Relaxed point defects in ZnAlPSe (R3m)

Each is one defect in a periodic cell, named by the atoms that it adds and removes. Nearby atoms may have rearranged, and its site needn't be the most stable one. Unless it was free, the lattice is the bulk crystal's, which may come from another functional.

Si in place of one P atom (Al12P11Se12SiZn12, atomic moments summing to 0.5 μB), loosely relaxed in r2SCAN:
48
Lattice="-7.8485 2.2657 -6.4454 -1.9621 -7.9298 -6.4454 -9.8106 1.1328 6.4454" pbc="T T T"
Si -9.812 -5.661 -10.501
Al -9.806 -3.329 -9.861
Se -3.95 -6.794 -7.38
Se -13.734 -3.402 -7.389
Se -9.809 -3.411 -7.398
Se -5.899 -3.405 -7.39
Se -7.859 -0.032 -7.383
Zn -15.687 -4.544 -6.425
Zn -11.772 -4.546 -6.444
Zn -7.863 -4.545 -6.425
Zn -3.936 -4.523 -6.422
Zn -9.835 -1.166 -6.426
Zn -13.739 -1.14 -6.43
Zn -5.878 -1.147 -6.426
P -15.652 -4.53 -4.095
P -11.767 -4.546 -4.103
P -7.849 -4.529 -4.085
P -3.945 -4.508 -4.098
P -9.844 -1.181 -4.097
P -5.879 -1.158 -4.101
P -17.639 -1.093 -4.097
P -13.743 -1.135 -4.098
P -11.834 2.267 -4.098
Al -9.89 1.091 -3.45
Al -13.714 -5.671 -3.393
Al -9.805 -5.659 -3.384
Al -5.884 -5.665 -3.383
Al -15.699 -2.264 -3.387
Al -11.796 -2.288 -3.386
Al -7.85 -2.258 -3.384
Al -3.933 -2.267 -3.385
Al -13.769 1.13 -3.389
Al -5.827 1.106 -3.418
Se -9.813 1.134 -0.974
Se -5.9 1.134 -0.954
Se -9.807 -5.662 -0.919
Se -11.781 -2.266 -0.944
Se -7.848 -2.268 -0.944
Se -3.924 -2.266 -0.941
Se -13.737 1.131 -0.948
Zn -9.818 -3.383 0.018
Zn -11.769 0.004 0.006
Zn -7.867 0.001 -0.001
Zn -3.963 -0.006 0.019
P -11.78 -0.001 2.347
P -7.864 0.016 2.34
Al -9.809 -1.109 3.05
Zn -9.843 1.106 6.362

Si in place of one P atom (Al23P22Se23SiZn23, charge -1), relaxed in r2SCAN:
92
Lattice="0 2.2657 12.8909 11.7727 -2.2657 6.4454 9.8106 10.1955 0" pbc="T T T"
Si 9.811 10.197 2.35
P 3.954 -0.012 2.357
P 5.873 3.382 2.355
P 7.83 6.773 2.362
Al 3.904 2.25 3.055
Al 7.842 2.261 3.057
Al 5.882 5.647 3.056
Al 9.811 5.669 3.051
Al 11.779 9.053 3.058
Se 9.796 -1.121 5.474
Se 3.918 2.26 5.5
Se 7.848 2.269 5.498
Se 11.773 2.27 5.513
Se 5.884 5.667 5.501
Se 9.813 5.669 5.494
Se 13.747 5.668 5.512
Se 11.793 9.048 5.524
Se 7.83 9.058 5.522
Se 15.703 9.066 5.502
Zn 3.92 4.526 6.447
Zn 1.941 1.123 6.452
Zn 5.883 1.135 6.461
Zn 9.81 1.123 6.474
Zn 13.729 1.111 6.476
Zn 7.854 4.534 6.455
Zn 11.772 4.539 6.462
Zn 15.71 4.53 6.468
Zn 9.809 7.94 6.454
Zn 13.74 7.94 6.481
Zn 17.666 7.941 6.48
Zn 21.569 7.929 6.481
P 1.96 1.135 8.79
P 5.881 1.133 8.797
P 9.797 1.168 8.805
P 13.741 1.165 8.806
P 3.93 4.53 8.781
P 7.839 4.548 8.792
P 11.768 4.539 8.798
P 15.702 4.542 8.803
P 9.802 7.924 8.789
P 13.722 7.933 8.815
P 17.628 7.931 8.81
Al 7.852 0.001 9.498
Al 11.768 0.012 9.506
Al 1.97 3.401 9.503
Al 5.884 3.398 9.497
Al 9.795 3.413 9.501
Al 13.74 3.412 9.501
Al 7.838 6.806 9.51
Al 11.759 6.8 9.51
Al 15.683 6.808 9.512
Al 19.611 6.793 9.503
Al 9.81 10.187 9.502
Al 13.726 10.2 9.511
Se 7.85 -0.003 11.943
Se 1.965 3.4 11.922
Se 5.88 3.405 11.937
Se 9.803 3.406 11.945
Se 13.733 3.407 11.946
Se 9.817 10.186 11.92
Se 11.77 0.039 11.972
Se 7.848 6.806 11.951
Se 11.77 6.796 11.953
Se 15.696 6.795 11.956
Se 13.735 10.2 11.952
Zn 3.91 2.276 12.917
Zn 7.835 2.262 12.894
Zn 11.767 2.281 12.926
Zn 5.889 5.668 12.913
Zn 9.804 5.662 12.915
Zn 13.734 5.664 12.917
Zn 17.664 5.667 12.925
Zn 7.864 9.08 12.924
Zn 11.765 9.068 12.922
Zn 15.696 9.062 12.912
Zn 19.635 9.064 12.904
P 7.858 2.267 15.225
P 9.808 5.66 15.25
P 15.7 9.063 15.248
P 19.624 9.065 15.243
P 11.779 2.276 15.256
P 13.743 5.65 15.252
P 17.649 5.669 15.259
P 11.798 9.034 15.253
Al 5.9 1.139 15.949
Al 9.81 1.139 15.947
Al 11.771 4.534 15.966
Al 15.698 4.519 15.961
Al 13.741 7.913 15.958
Al 17.661 7.937 15.956
Se 15.695 4.529 18.4
Se 17.669 7.939 18.397

Si in place of one P atom (Al23P22Se23SiZn23, charge +1), relaxed in r2SCAN:
92
Lattice="0 2.2657 12.8909 11.7727 -2.2657 6.4454 9.8106 10.1955 0" pbc="T T T"
P 7.795 6.661 2.247
P 5.866 3.35 2.334
P 3.921 -0.005 2.354
Si 9.743 10.163 2.822
Al 7.847 2.257 3.045
Al 5.832 5.608 3.009
Al 9.81 5.658 3.036
Al 3.897 2.254 3.065
Al 11.854 8.991 3.154
Se 8.421 9.407 4.906
Se 9.759 -1.119 5.491
Se 3.943 2.297 5.503
Se 7.857 2.273 5.484
Se 11.766 2.295 5.514
Se 5.903 5.649 5.46
Se 9.8 5.701 5.472
Se 13.74 5.66 5.498
Se 15.692 9.102 5.454
Se 11.941 9.078 5.581
Zn 7.873 4.528 6.446
Zn 15.686 4.509 6.431
Zn 17.586 7.927 6.37
Zn 9.927 7.979 6.372
Zn 13.696 1.144 6.496
Zn 1.999 1.174 6.488
Zn 5.896 1.156 6.454
Zn 9.813 1.162 6.472
Zn 3.899 4.538 6.481
Zn 11.754 4.56 6.459
Zn 13.837 7.894 6.509
P 9.778 7.949 8.717
P 17.521 7.958 8.691
P 1.958 1.145 8.823
P 5.872 1.128 8.783
P 9.788 1.172 8.799
P 13.724 1.159 8.818
P 3.901 4.521 8.822
P 7.821 4.526 8.771
P 11.749 4.544 8.791
P 15.679 4.524 8.765
P 13.705 7.929 8.826
Al 19.394 6.667 9.101
Al 7.844 6.782 9.447
Al 7.84 0.012 9.477
Al 5.868 3.386 9.499
Al 9.783 3.424 9.504
Al 13.717 3.421 9.498
Al 11.731 6.807 9.48
Al 15.643 6.776 9.47
Al 9.802 10.196 9.474
Al 13.727 10.197 9.509
Al 11.746 0.118 9.6
Al 1.936 3.395 9.563
Se 7.872 -0.012 11.913
Se 5.869 3.369 11.935
Se 9.803 3.412 11.946
Se 13.764 3.463 11.941
Se 7.832 6.737 11.88
Se 11.751 6.812 11.927
Se 15.711 6.845 11.911
Se 9.785 10.127 11.942
Se 13.736 10.202 11.946
Se 11.866 0.173 12.027
Se 1.885 3.367 12.049
Zn 7.788 8.969 12.815
Zn 19.718 9.168 12.819
Zn 3.907 2.259 12.922
Zn 7.848 2.254 12.884
Zn 5.876 5.624 12.894
Zn 9.8 5.663 12.905
Zn 13.72 5.711 12.9
Zn 11.798 9.056 12.918
Zn 15.71 9.105 12.902
Zn 11.804 2.406 12.97
Zn 17.35 5.488 12.993
P 7.854 2.262 15.219
P 9.805 5.664 15.234
P 13.734 5.658 15.235
P 11.79 9.031 15.246
P 19.625 9.05 15.167
P 15.685 9.07 15.225
P 11.775 2.289 15.291
P 17.645 5.666 15.253
Al 5.887 1.142 15.917
Al 9.808 1.124 15.911
Al 17.648 7.951 15.899
Al 11.764 4.55 15.969
Al 15.671 4.515 15.97
Al 13.743 7.91 15.951
Se 17.645 7.918 18.337
Se 15.68 4.497 18.4
Zn 21.443 10.108 19.228
